Relaxed structures from a DFT study of Cl on O's site in amorphous In-Ga oxide (In:Ga = 3:1)

They can include metastable forms and reference structures, such as a clean host or a free molecule. Learned potentials proposed many of the starting structures, and made any amorphous part.

A periodic cell (ClGa18In54O107, charge +1), relaxed in r2SCAN:
180
Lattice="13.2832 0 0 0 13.2832 0 0 0 13.2832" pbc="T T T"
O 13.159 0.441 0.034
In 10.905 2.075 0.126
In 0.72 2.653 0.095
O 6.984 4.794 0.1
O 7.888 12.438 0.092
O 5.14 2.323 0.244
O 12.998 5.159 0.23
O 10.225 11.525 0.2
O 4.01 4.788 0.303
O 12.87 11.138 0.266
O 5.686 7.561 0.429
In 12.133 7.119 0.554
O 5.149 12.726 0.934
Ga 11.318 10.322 1.187
Ga 9.297 12.856 1.208
In 9.431 5.416 1.267
In 3.758 1.125 1.425
O 2.135 12.987 1.427
O 2.996 8.807 1.505
Ga 8.402 8.841 1.516
O 12.273 2.879 1.594
In 6.637 3.37 1.633
O 10.572 0.772 1.704
O 7.527 1.479 1.654
O 6.896 9.796 1.849
In 2.869 11.014 1.906
O 1.802 3.097 2.009
O 8.605 7.133 2.121
In 0.117 12.609 2.052
In 5.111 8.549 2.177
O 11.253 6.104 2.328
Cl 12.952 8.676 2.25
In 3.246 4.684 2.355
In 12.982 4.719 2.448
O 9.941 9.504 2.386
In 6.418 11.733 2.369
O 1.422 5.827 2.587
O 8.169 4.472 2.689
O 11.739 11.454 2.705
O 4.973 3.542 2.83
O 4.62 10.656 2.9
O 8.593 12.317 2.879
O 4.022 6.564 2.956
In 2.153 7.691 3.107
O 1.224 11.103 3.06
O 3.356 1.129 3.438
In 11.616 1.883 3.392
O 13.278 0.661 3.73
In 7.945 0.99 3.72
In 10.625 7.821 3.684
In 7.551 6.165 3.77
O 6.266 7.864 3.872
O 6.123 13.141 3.884
In 1.62 2.299 4.018
In 10.103 11.243 3.973
O 9.756 2.061 4.181
O 12.899 3.489 4.249
O 3.699 8.66 4.366
In 0.031 10.152 4.355
Ga 4.463 0.215 4.552
O 0.908 8.253 4.65
Ga 4.646 7.037 4.696
O 8.833 7.737 4.846
Ga 4.458 10.283 4.823
O 7.093 2.527 4.9
In 5.145 3.48 4.912
O 2.995 3.886 4.881
O 11.38 9.572 4.859
O 5.718 5.54 4.957
O 6.307 10.387 4.999
Ga 7.368 8.854 5.221
O 11.445 6.702 5.256
O 3.746 11.972 5.274
O 8.805 10.387 5.445
In 8.994 3.444 5.479
O 8.297 5.339 5.566
O 11.048 12.3 5.717
In 13.122 0.04 5.936
O 8.27 0.201 5.892
O 4.61 1.556 5.862
O 0.568 11.329 5.94
O 1.498 1.491 5.987
In 13.276 7.177 6.119
O 11.782 1.689 6.235
O 3.545 6.734 6.298
In 7.331 11.679 6.287
In 12.435 3.686 6.403
O 0.629 5.236 6.553
In 9.774 6.609 6.575
In 2.648 4.89 6.731
O 6.511 7.936 6.652
O 4.232 9.771 6.736
In 10.525 10.253 6.704
In 10.088 0.615 6.906
In 6.718 1.574 6.886
Ga 3.073 1.7 6.917
O 10.5 4.476 6.858
In 6.568 5.792 6.912
O 5.954 3.719 7.018
Ga 3.105 8.34 7.139
O 1.297 8.6 7.268
O 5.898 12.808 7.288
O 8.782 2.374 7.381
In 3.944 11.825 7.369
Ga 0.72 10.353 7.476
O 10.194 8.402 7.659
O 3.172 3.241 7.935
O 7.467 10.457 8.025
O 12.5 6.886 8.105
O 13.144 12.954 8.09
O 3.272 0.385 8.16
O 8.343 6.005 8.174
O 12.293 10.085 8.195
O 9.903 11.687 8.17
In 5.844 9.169 8.318
O 2.099 11.142 8.359
O 12.966 3.722 8.526
In 9.181 4.084 8.597
O 5.453 5.781 8.766
Ga 11.653 8.358 8.783
O 6.253 1.662 8.931
Ga 0.152 5.512 8.896
O 3.802 8.337 8.902
O 10.748 0.869 9.15
In 5.49 3.565 9.102
O 2.074 5.443 9.08
O 4.848 11.087 9.21
In 11.654 12.075 9.189
In 1.569 13.166 9.229
Ga 8.549 11.055 9.348
In 5.875 12.999 9.517
In 12.173 2.314 9.879
In 2.137 3.379 9.858
O 7.383 4.249 9.873
Ga 7.176 6.314 9.852
O 6.868 8.198 9.859
In 3.898 6.528 10.005
In 3.051 10.23 10.03
O 7.943 12.702 9.954
O 0.926 1.693 10.065
O 10.281 3.554 10.291
In 9.139 0.988 10.558
O 11.507 8.4 10.557
O 4.11 3.534 10.676
O 12.939 5.605 10.68
O 9.293 10.317 10.838
O 2.487 12.298 10.83
O 1.421 9.436 10.967
O 12.369 11.623 11.015
O 8.594 6.304 11.086
O 5.674 6.364 11.303
O 5.316 13.271 11.481
In 9.739 8.044 11.626
O 4.276 9.419 11.615
O 7.93 2.011 11.848
In 8.193 4.134 11.774
In 11.404 4.76 11.82
O 2.95 6.842 11.793
In 12.833 9.587 11.786
In 6.219 8.532 11.853
O 6.611 10.594 11.891
O 10.575 0.515 12.031
O 12.327 2.832 11.972
O 1.856 3.891 11.985
In 1.179 5.888 12.12
Ga 8.38 10.874 12.381
In 4.797 11.478 12.364
Ga 3.723 3.237 12.488
Ga 11.794 12.462 12.575
In 1.769 12.868 12.627
In 2.541 8.749 12.687
O 10.473 6.375 12.839
O 2.631 1.647 12.93
O 0.561 7.825 12.865
In 6.568 0.807 12.98
O 8.39 8.984 12.957
Ga 5.434 5.846 13.06
O 11.25 8.966 13.145
O 2.867 10.999 13.122
O 9.811 3.848 13.174

A periodic cell (ClGa18In54O107, charge +1), relaxed in HSE06:
180
Lattice="13.2832 0 0 0 13.2832 0 0 0 13.2832" pbc="T T T"
O 13.168 0.426 0.051
In 10.886 2.088 0.115
In 0.707 2.64 0.095
O 6.93 4.75 0.062
O 7.935 12.458 0.051
O 13.012 5.159 0.234
O 10.249 11.517 0.203
O 5.123 2.287 0.251
O 3.994 4.77 0.294
O 12.891 11.133 0.256
O 5.666 7.548 0.412
In 12.16 7.115 0.563
O 5.191 12.697 0.947
Ga 11.336 10.316 1.187
Ga 9.321 12.828 1.208
In 9.483 5.422 1.297
In 3.788 1.048 1.406
O 2.142 12.946 1.446
O 3.003 8.792 1.496
Ga 8.424 8.837 1.533
O 12.252 2.886 1.574
In 6.621 3.385 1.631
O 10.515 0.82 1.698
O 7.489 1.503 1.669
O 6.911 9.78 1.877
In 2.856 10.97 1.91
O 1.726 3.154 2.035
O 8.609 7.124 2.12
In 0.122 12.596 2.071
In 5.126 8.528 2.166
Cl 12.945 8.696 2.25
In 3.243 4.689 2.343
O 11.285 6.11 2.338
In 13.026 4.697 2.439
O 9.962 9.494 2.399
In 6.417 11.701 2.41
O 1.437 5.842 2.572
O 8.159 4.496 2.661
O 11.708 11.496 2.67
O 4.984 3.608 2.839
O 4.613 10.621 2.895
O 8.598 12.319 2.878
O 4.021 6.574 2.962
In 2.165 7.689 3.103
O 1.211 11.075 3.056
O 3.378 1.147 3.406
In 11.598 1.897 3.359
O 13.251 0.673 3.715
In 7.944 0.997 3.709
In 10.646 7.843 3.7
In 7.552 6.169 3.765
O 6.259 7.856 3.873
O 6.125 13.14 3.876
In 1.618 2.291 4.003
In 10.123 11.258 3.981
O 9.76 2.056 4.213
O 12.866 3.485 4.241
O 3.682 8.657 4.407
In 0.073 10.12 4.39
Ga 4.464 0.223 4.542
O 0.888 8.21 4.621
Ga 4.641 7.034 4.701
O 8.834 7.744 4.838
Ga 4.473 10.276 4.827
O 7.088 2.521 4.9
In 5.146 3.489 4.913
O 2.998 3.866 4.884
O 11.401 9.609 4.856
O 5.715 5.545 4.974
O 6.323 10.388 4.995
Ga 7.366 8.848 5.222
O 11.441 6.747 5.281
O 3.771 11.972 5.269
O 8.822 10.404 5.448
In 8.97 3.447 5.485
O 8.289 5.344 5.553
O 11.04 12.325 5.727
O 4.609 1.56 5.849
In 13.111 0.053 5.938
O 8.261 0.207 5.913
O 1.511 1.461 5.942
O 0.561 11.349 5.934
In 0.002 7.173 6.13
O 11.8 1.697 6.296
O 3.533 6.728 6.306
In 7.339 11.678 6.293
In 12.407 3.708 6.391
O 0.623 5.23 6.504
In 9.757 6.614 6.563
In 2.627 4.886 6.705
O 6.515 7.935 6.654
O 4.253 9.783 6.744
In 10.533 10.255 6.704
O 10.478 4.49 6.839
In 10.085 0.644 6.888
In 6.71 1.573 6.885
Ga 3.066 1.709 6.895
In 6.563 5.789 6.917
O 5.957 3.718 7.024
Ga 3.108 8.355 7.119
O 1.307 8.646 7.208
O 5.902 12.803 7.288
O 8.778 2.391 7.38
In 3.952 11.835 7.368
Ga 0.721 10.389 7.481
O 10.218 8.394 7.641
O 3.135 3.248 7.907
O 7.458 10.458 8.025
O 3.252 0.387 8.13
O 12.563 6.918 8.127
O 13.162 12.919 8.089
O 8.335 5.999 8.169
O 12.299 10.088 8.186
O 9.92 11.661 8.187
In 5.837 9.175 8.309
O 2.114 11.149 8.361
O 12.905 3.767 8.509
In 9.187 4.093 8.597
O 5.45 5.766 8.772
Ga 11.662 8.366 8.78
O 6.22 1.656 8.914
Ga 0.147 5.516 8.929
O 3.793 8.347 8.886
In 5.511 3.568 9.115
O 2.064 5.429 9.095
O 10.747 0.877 9.17
O 4.839 11.109 9.216
In 11.661 12.087 9.184
In 1.573 13.193 9.223
Ga 8.553 11.047 9.342
In 5.88 13.002 9.52
In 12.16 2.351 9.864
In 2.163 3.382 9.853
O 7.395 4.253 9.883
Ga 7.175 6.316 9.856
O 6.824 8.192 9.851
O 7.942 12.696 9.935
O 0.912 1.736 9.993
In 3.891 6.551 9.98
In 3.043 10.258 10.038
O 10.303 3.611 10.281
In 9.152 0.933 10.59
O 11.491 8.415 10.552
O 4.116 3.468 10.676
O 12.945 5.609 10.707
O 9.249 10.3 10.84
O 2.433 12.318 10.839
O 1.423 9.465 10.99
O 12.326 11.605 11.014
O 8.578 6.325 11.103
O 5.65 6.365 11.292
O 5.354 13.242 11.495
In 9.751 8.035 11.65
O 4.258 9.422 11.599
O 7.953 2.005 11.839
In 8.195 4.135 11.78
In 11.414 4.763 11.832
O 2.938 6.838 11.764
In 6.18 8.513 11.837
In 12.83 9.581 11.783
O 10.591 0.513 12.049
O 12.32 2.829 11.969
O 1.855 3.866 11.986
O 6.597 10.545 11.974
In 1.192 5.868 12.129
Ga 8.373 10.852 12.391
In 4.816 11.47 12.388
Ga 3.714 3.205 12.495
Ga 11.803 12.451 12.581
In 2.541 8.736 12.673
In 1.756 12.836 12.655
O 10.498 6.372 12.85
O 0.578 7.81 12.866
In 6.592 0.809 12.991
O 2.611 1.632 12.974
Ga 5.412 5.83 13.04
O 8.434 8.988 12.984
O 11.281 8.956 13.149
O 2.898 11.001 13.131
O 9.805 3.865 13.176

A periodic cell (ClGa18In54O107, charge -1), relaxed in r2SCAN:
180
Lattice="13.2832 0 0 0 13.2832 0 0 0 13.2832" pbc="T T T"
O 7.025 4.776 0.212
O 12.811 5.125 0.214
In 11.065 2.233 0.259
O 5.205 2.433 0.289
O 4.022 4.889 0.329
O 2.921 10.82 0.276
O 9.906 11.546 0.268
O 12.641 11.743 0.326
O 7.627 12.474 0.36
O 5.849 7.562 0.58
O 13.038 1.956 1.028
In 12.129 7.197 1.001
O 4.85 12.814 1.014
O 1.786 13.202 0.993
Ga 11.184 10.524 1.179
In 3.511 1.351 1.308
Ga 9.195 13.052 1.251
In 9.585 5.159 1.386
O 3.182 8.325 1.451
O 7.676 1.48 1.726
In 6.665 3.318 1.724
Ga 8.384 8.766 1.65
Cl 0.438 9.387 1.723
O 10.622 0.826 1.784
In 0.057 4.088 1.989
O 11.147 3.756 2.082
O 6.93 9.804 2.055
In 13.229 12.979 2.084
O 2.06 2.946 2.162
O 8.767 7.018 2.159
In 5.08 8.668 2.223
In 2.953 11.758 2.167
In 6.397 11.808 2.242
O 1.383 5.695 2.28
In 3.288 4.642 2.391
O 9.888 9.605 2.424
O 8.182 4.404 2.832
O 11.757 11.469 2.752
O 4.976 3.426 2.895
O 4.58 10.735 2.945
In 2.077 7.561 3.019
O 8.625 12.391 2.954
O 3.873 6.408 3.205
O 3.223 0.687 3.308
O 1.248 11.715 3.263
In 11.478 2.087 3.414
In 10.763 7.883 3.584
In 7.925 0.936 3.834
In 7.567 6.21 3.755
O 13.083 0.777 3.881
O 6.234 7.857 3.886
O 6.102 13.127 3.856
In 10.075 11.241 3.978
In 1.64 2.18 4.11
In 0.057 10.299 4.135
O 13.047 3.439 4.162
O 0.675 8.256 4.356
O 3.678 8.667 4.365
Ga 4.457 0.163 4.562
O 9.786 1.886 4.563
Ga 4.629 7.05 4.752
O 8.856 7.805 4.783
O 11.44 9.621 4.837
O 7.061 2.515 4.925
Ga 4.449 10.27 4.87
In 5.138 3.502 4.98
O 3.002 3.79 4.96
O 5.731 5.546 4.991
O 6.288 10.376 5.101
O 11.412 6.684 5.203
Ga 7.383 8.873 5.219
In 8.89 3.522 5.447
O 3.758 11.949 5.38
O 8.812 10.42 5.493
O 8.257 5.422 5.586
O 11.033 12.365 5.808
O 4.586 1.512 5.86
O 0.471 11.295 5.944
In 13.132 0.041 6.029
O 8.182 0.183 5.989
O 1.585 1.351 6.028
In 13.246 7.253 6
In 12.433 3.8 6.276
O 0.635 5.316 6.341
O 3.605 6.719 6.374
In 7.325 11.638 6.405
O 11.925 1.759 6.517
In 9.754 6.663 6.505
In 10.079 0.796 6.73
In 2.606 4.9 6.713
O 6.54 7.974 6.684
In 10.574 10.29 6.692
O 10.47 4.501 6.766
O 4.219 9.741 6.805
In 6.692 1.554 6.932
In 6.551 5.85 6.938
Ga 3.1 1.631 7.018
O 5.996 3.739 7.04
O 1.315 8.601 7.101
Ga 3.112 8.302 7.199
O 8.736 2.429 7.375
O 5.857 12.784 7.365
Ga 0.723 10.332 7.456
In 3.894 11.792 7.478
O 10.149 8.425 7.599
O 3.244 3.246 7.92
O 12.511 6.949 8.033
O 7.457 10.472 8.146
O 8.343 6.07 8.192
O 12.324 10.019 8.224
O 0.015 12.948 8.24
O 3.225 0.342 8.304
O 9.931 11.538 8.274
O 12.988 3.831 8.389
In 5.839 9.176 8.363
O 2.05 11.047 8.49
In 9.162 4.149 8.553
O 5.494 5.851 8.809
Ga 11.555 8.333 8.754
O 2.047 5.527 8.913
Ga 0.117 5.586 8.87
O 6.179 1.654 8.957
O 3.724 8.3 8.983
In 5.523 3.596 9.097
In 11.704 12.084 9.141
O 10.765 0.848 9.203
O 4.86 11.019 9.266
Ga 8.594 11.014 9.466
In 5.932 12.945 9.556
In 1.61 13.188 9.592
In 12.151 2.404 9.667
In 2.2 3.564 9.765
O 7.378 4.284 9.873
Ga 7.179 6.357 9.886
O 1.019 1.909 9.997
O 6.798 8.22 9.951
O 8.003 12.7 10.033
In 3.923 6.468 10.1
In 3.042 10.121 10.092
O 10.292 3.608 10.169
O 11.315 8.195 10.527
In 9.17 1.05 10.596
O 4.153 3.911 10.643
O 12.89 5.629 10.63
O 9.022 10.165 11.003
O 11.776 11.219 10.984
O 2.774 12.148 11.007
O 8.576 6.274 11.147
O 5.654 6.402 11.424
O 1.272 9.94 11.445
O 5.367 13.26 11.492
O 0.132 0.065 11.609
O 2.696 6.939 11.651
In 12.614 9.312 11.71
O 4.151 9.393 11.703
O 7.829 2.023 11.796
O 12.242 2.836 11.761
In 8.108 4.14 11.795
In 11.335 4.839 11.795
In 9.637 7.997 11.807
O 1.839 3.952 11.863
In 6.138 8.57 11.957
O 10.442 0.596 12.239
In 1.041 5.839 12.191
Ga 11.726 12.572 12.221
O 6.442 10.603 12.258
In 0.822 2.012 12.4
Ga 3.745 3.435 12.438
In 4.577 11.577 12.407
O 2.882 1.796 12.65
Ga 8.271 10.848 12.603
In 1.376 11.897 12.59
O 0.362 7.725 12.822
In 2.456 8.698 12.865
In 6.487 0.868 12.984
O 9.78 3.825 13.013
O 10.503 6.413 13.046
O 8.31 8.933 13.111
Ga 5.535 5.883 13.198
O 11.26 9.081 13.278

A periodic cell (ClGa18In54O107, charge -1), relaxed in HSE06:
180
Lattice="13.2832 0 0 0 13.2832 0 0 0 13.2832" pbc="T T T"
O 6.978 4.742 0.158
O 12.82 5.156 0.21
In 11.059 2.256 0.271
O 5.171 2.4 0.309
O 4.019 4.873 0.317
O 2.919 10.828 0.254
O 9.879 11.506 0.301
O 12.643 11.748 0.34
O 7.631 12.491 0.372
O 5.818 7.557 0.551
O 13.033 2.054 1.028
In 12.129 7.209 0.983
O 4.831 12.784 1.017
O 1.774 13.171 1.028
Ga 11.19 10.514 1.183
Ga 9.222 13.026 1.249
In 3.484 1.324 1.319
In 9.602 5.173 1.399
O 3.181 8.347 1.454
O 7.622 1.512 1.729
In 6.639 3.343 1.711
Ga 8.403 8.765 1.657
Cl 0.427 9.375 1.734
O 10.591 0.868 1.786
In 0.053 4.101 1.982
O 11.145 3.791 2.103
O 6.941 9.796 2.058
In 13.262 12.897 2.136
O 2.076 2.947 2.188
O 8.763 7.014 2.156
In 5.093 8.657 2.213
In 2.969 11.718 2.155
In 6.397 11.795 2.224
O 1.388 5.683 2.28
In 3.29 4.646 2.366
O 9.901 9.595 2.439
O 8.154 4.435 2.793
O 11.755 11.454 2.755
O 4.987 3.49 2.909
O 4.592 10.711 2.939
In 2.074 7.553 3.003
O 8.647 12.408 2.961
O 3.843 6.401 3.218
O 3.224 0.685 3.311
O 1.285 11.647 3.278
In 11.487 2.088 3.389
In 10.791 7.881 3.587
In 7.566 6.215 3.75
In 7.897 0.948 3.799
O 6.098 13.117 3.82
O 13.076 0.765 3.863
O 6.225 7.84 3.877
In 10.077 11.229 3.979
In 1.637 2.191 4.112
O 13.036 3.421 4.17
In 0.074 10.259 4.16
O 0.68 8.223 4.351
O 3.682 8.664 4.387
Ga 4.464 0.155 4.549
O 9.783 1.912 4.54
Ga 4.612 7.041 4.754
O 8.854 7.804 4.778
O 11.448 9.626 4.84
O 7.059 2.515 4.921
Ga 4.471 10.261 4.869
In 5.138 3.51 4.986
O 3.01 3.758 5.01
O 5.719 5.553 5.016
O 6.307 10.365 5.109
O 11.416 6.712 5.224
Ga 7.38 8.857 5.224
In 8.868 3.528 5.447
O 3.792 11.939 5.38
O 8.827 10.424 5.502
O 8.252 5.424 5.57
O 4.598 1.503 5.849
O 11.022 12.365 5.792
O 0.451 11.302 5.941
In 13.134 0.041 6.033
O 8.156 0.184 5.955
O 1.583 1.336 6.005
In 13.259 7.237 6.008
In 12.419 3.793 6.277
O 0.629 5.299 6.341
O 3.58 6.719 6.381
In 7.337 11.631 6.405
O 11.921 1.744 6.514
In 9.746 6.662 6.492
In 10.063 0.822 6.573
O 10.458 4.498 6.74
In 2.597 4.898 6.722
O 6.544 7.967 6.692
In 10.579 10.28 6.696
O 4.241 9.745 6.814
In 6.691 1.55 6.925
In 6.548 5.846 6.943
Ga 3.1 1.643 6.988
O 6.005 3.733 7.047
O 1.317 8.629 7.061
Ga 3.109 8.321 7.182
O 8.75 2.423 7.354
O 5.878 12.776 7.369
Ga 0.721 10.349 7.456
In 3.911 11.799 7.474
O 10.175 8.405 7.59
O 3.224 3.241 7.911
O 12.561 6.965 8.051
O 7.46 10.471 8.144
O 8.335 6.052 8.179
O 12.328 10.019 8.217
O 0.024 12.917 8.243
O 3.21 0.343 8.265
O 9.949 11.507 8.291
O 12.943 3.838 8.383
In 5.837 9.19 8.351
In 9.166 4.144 8.542
O 2.072 11.04 8.468
O 5.483 5.833 8.813
Ga 11.575 8.333 8.751
O 6.17 1.646 8.938
O 2.046 5.502 8.928
Ga 0.118 5.572 8.881
O 3.704 8.318 8.973
In 5.544 3.589 9.105
In 11.696 12.108 9.145
O 10.806 0.848 9.343
O 4.864 11.037 9.265
Ga 8.598 11.003 9.466
In 5.944 12.952 9.556
In 1.617 13.218 9.57
In 12.136 2.44 9.693
In 2.232 3.547 9.775
O 7.39 4.28 9.875
Ga 7.164 6.356 9.885
O 6.754 8.217 9.942
O 1.01 1.923 9.987
O 8.005 12.687 10.027
In 3.911 6.51 10.074
In 3.039 10.152 10.087
O 10.316 3.7 10.158
O 11.313 8.232 10.525
O 4.171 3.815 10.649
O 12.894 5.634 10.637
In 9.181 0.981 10.664
O 8.994 10.161 11.011
O 11.804 11.255 10.99
O 2.754 12.172 10.988
O 8.547 6.297 11.15
O 5.622 6.409 11.4
O 1.272 9.957 11.452
O 5.402 13.236 11.504
O 2.701 6.945 11.645
O 0.151 0.105 11.658
In 12.619 9.331 11.709
O 4.14 9.411 11.687
O 7.846 2.015 11.801
O 12.22 2.852 11.771
In 8.127 4.138 11.787
In 11.343 4.858 11.802
In 9.638 7.993 11.801
O 1.842 3.963 11.852
In 6.111 8.567 11.944
In 1.045 5.851 12.177
Ga 11.772 12.604 12.228
O 10.441 0.574 12.314
O 6.431 10.572 12.33
In 0.802 2.056 12.409
Ga 3.747 3.405 12.446
In 4.587 11.574 12.412
Ga 8.266 10.821 12.626
In 1.386 11.918 12.586
O 2.838 1.8 12.687
O 0.376 7.739 12.815
In 2.456 8.704 12.858
In 6.491 0.879 13
O 9.78 3.845 13.024
O 10.504 6.42 13.036
O 8.333 8.917 13.121
Ga 5.516 5.877 13.164
O 11.279 9.085 13.274

A periodic cell (Ga18In54O108), relaxed in r2SCAN:
180
Lattice="13.2832 0 0 0 13.2832 0 0 0 13.2832" pbc="T T T"
O 6.904 4.734 0.175
O 11.502 9.003 0.173
O 7.747 12.438 0.215
In 11.072 2.141 0.324
O 3.914 4.796 0.308
O 12.868 5.089 0.279
O 9.928 11.326 0.342
O 12.797 11.5 0.278
O 5.165 2.341 0.353
O 5.542 7.524 0.425
O 12.958 1.203 0.767
In 12.246 7.12 0.761
O 5.061 12.692 0.932
O 2.054 12.79 1.057
Ga 11.259 10.455 1.244
Ga 9.285 12.889 1.177
In 3.648 0.996 1.292
In 9.786 5.186 1.541
Ga 8.47 8.713 1.617
O 2.986 8.779 1.584
O 7.566 1.511 1.706
In 6.647 3.374 1.757
O 10.451 0.811 1.878
In 2.937 11.016 1.915
O 11.306 3.511 2.043
O 6.978 9.72 1.96
In 0.122 12.811 2.03
O 8.618 6.96 2.115
O 1.67 3.234 2.239
In 5.136 8.547 2.16
O 1.374 5.959 2.305
In 6.447 11.709 2.274
In 13.161 4.514 2.382
In 3.197 4.706 2.367
O 11.424 6.355 2.501
O 9.99 9.44 2.486
O 1.154 11.061 2.843
O 11.787 11.405 2.779
O 4.956 3.645 2.881
O 8.282 4.371 2.885
O 4.645 10.575 2.936
O 8.578 12.297 2.901
O 3.933 6.605 3.016
In 2.078 7.721 3.119
O 3.211 0.975 3.317
In 11.533 1.928 3.434
In 7.91 0.922 3.74
O 13.197 0.673 3.831
In 7.534 6.181 3.763
In 10.679 7.87 3.821
O 6.04 13.139 3.764
O 6.176 7.883 3.909
In 10.054 11.252 4.012
In 1.617 2.294 4.104
O 0.331 8.223 4.089
In 13.217 10.293 4.229
O 12.904 3.424 4.312
Ga 4.401 0.204 4.482
O 9.794 1.866 4.55
O 3.486 8.675 4.629
Ga 4.596 7.026 4.708
O 7.04 2.513 4.843
O 8.793 7.767 4.834
O 2.989 3.887 4.947
O 5.715 5.554 4.941
O 11.366 9.632 4.942
Ga 4.46 10.297 4.856
In 5.102 3.508 4.954
O 6.313 10.408 5.005
Ga 7.343 8.871 5.227
O 3.724 11.98 5.294
In 8.87 3.536 5.361
O 11.372 6.74 5.42
O 8.798 10.386 5.507
O 8.218 5.415 5.61
O 11.008 12.364 5.737
O 4.572 1.522 5.825
O 8.147 0.158 5.869
O 0.536 11.408 5.854
In 13.144 0.114 6.05
O 1.561 1.447 6.026
In 13.258 7.295 6.014
O 0.639 5.356 6.261
O 3.604 6.699 6.323
In 12.386 3.847 6.359
In 7.312 11.633 6.374
In 10.041 0.805 6.576
O 11.905 1.752 6.606
In 9.672 6.638 6.642
O 6.518 7.969 6.681
In 6.686 1.568 6.849
O 10.415 4.493 6.809
In 2.581 4.924 6.761
O 1.323 8.77 6.803
O 4.326 9.852 6.77
In 10.502 10.266 6.773
In 6.485 5.835 6.929
Ga 3.131 8.412 6.909
Ga 3.098 1.676 6.988
O 5.972 3.731 7.009
O 8.729 2.394 7.299
O 5.87 12.796 7.319
Ga 0.721 10.461 7.406
In 3.923 11.853 7.431
O 10.165 8.4 7.734
O 3.256 3.266 7.918
O 12.718 7.055 8.132
O 7.492 10.457 8.109
O 8.278 6.003 8.209
O 12.347 10.056 8.183
O 0.051 12.833 8.192
O 3.234 0.378 8.261
In 5.841 9.189 8.345
O 9.947 11.582 8.292
O 12.978 3.92 8.428
O 2.107 11.066 8.421
In 9.114 4.058 8.564
O 3.661 8.346 8.743
O 5.429 5.793 8.798
Ga 11.651 8.371 8.801
O 6.263 1.661 8.884
O 2.088 5.519 8.962
Ga 0.178 5.63 8.998
In 5.513 3.564 9.104
In 11.721 12.108 9.188
O 4.926 11.058 9.259
O 10.853 0.83 9.384
Ga 8.608 10.985 9.452
In 5.999 12.991 9.504
In 1.631 13.202 9.545
In 12.16 2.456 9.687
In 2.272 3.538 9.808
O 7.377 4.225 9.912
Ga 7.139 6.265 9.872
O 6.802 8.147 9.878
O 1 1.911 9.956
In 3.938 6.709 10.043
In 3.106 10.128 10.007
O 8.029 12.644 10.074
O 10.348 3.68 10.167
O 11.42 8.243 10.588
In 9.241 0.923 10.719
O 4.197 3.568 10.71
O 12.969 5.638 10.758
O 2.903 12.165 10.901
O 9.04 10.086 10.964
O 11.776 11.206 11.019
O 8.544 6.244 11.134
O 5.664 6.304 11.346
O 4.175 8.915 11.322
O 5.494 0.144 11.443
O 1.36 9.896 11.364
O 0.27 13.225 11.508
O 2.783 6.716 11.733
In 9.633 7.938 11.682
O 12.223 2.784 11.83
In 11.361 4.788 11.826
In 12.699 9.387 11.777
O 7.975 2.029 11.861
O 1.847 3.797 11.894
In 8.157 4.157 11.853
In 6.181 8.477 11.882
O 6.444 10.512 12.166
In 1.141 5.701 12.317
In 4.764 11.719 12.257
Ga 11.92 12.56 12.274
O 10.482 0.421 12.381
In 0.807 1.932 12.399
Ga 3.76 3.227 12.505
In 1.548 11.827 12.477
Ga 8.284 10.771 12.562
O 2.822 1.627 12.792
In 2.636 8.566 12.755
O 10.565 6.444 12.941
In 6.611 0.908 13.041
O 0.606 7.797 12.974
O 9.823 3.863 13.124
Ga 5.4 5.778 13.092
O 8.353 8.853 13.069
O 3.229 10.659 13.167
